Relaxed surfaces of BiSBr (P-3m1)

Miller indices refer to the conventional cell with roughly a = 4.1 Å, c = 12.4 Å. A slab's termination, or an adsorbate's site, needn't be the most stable one. Unless it was free, the lattice is the bulk crystal's, which may come from another functional.

A (0001) slab (2 Bi, 2 Br and 2 S atoms), relaxed in r2SCAN+rVV10:
6
Lattice="4.0541 0 0 -2.027 3.5109 0 0 0 24.1993" pbc="T T F"
S 0 2.341 7.234
Bi 0 0 8.627
Br 2.027 1.17 10.582
Br 0 2.341 13.617
Bi 0 0 15.572
S 2.027 1.17 16.965

A (0001) slab (2 Bi, 2 Br and 2 S atoms), relaxed in r2SCAN+rVV10:
6
Lattice="4.0541 0 0 -2.027 3.5109 0 0 0 23.9587" pbc="T T F"
Br 0 2.341 7.208
Bi 0 0 9.16
S 2.027 1.17 10.556
S 0 2.341 13.403
Bi 0 0 14.798
Br 2.027 1.17 16.751
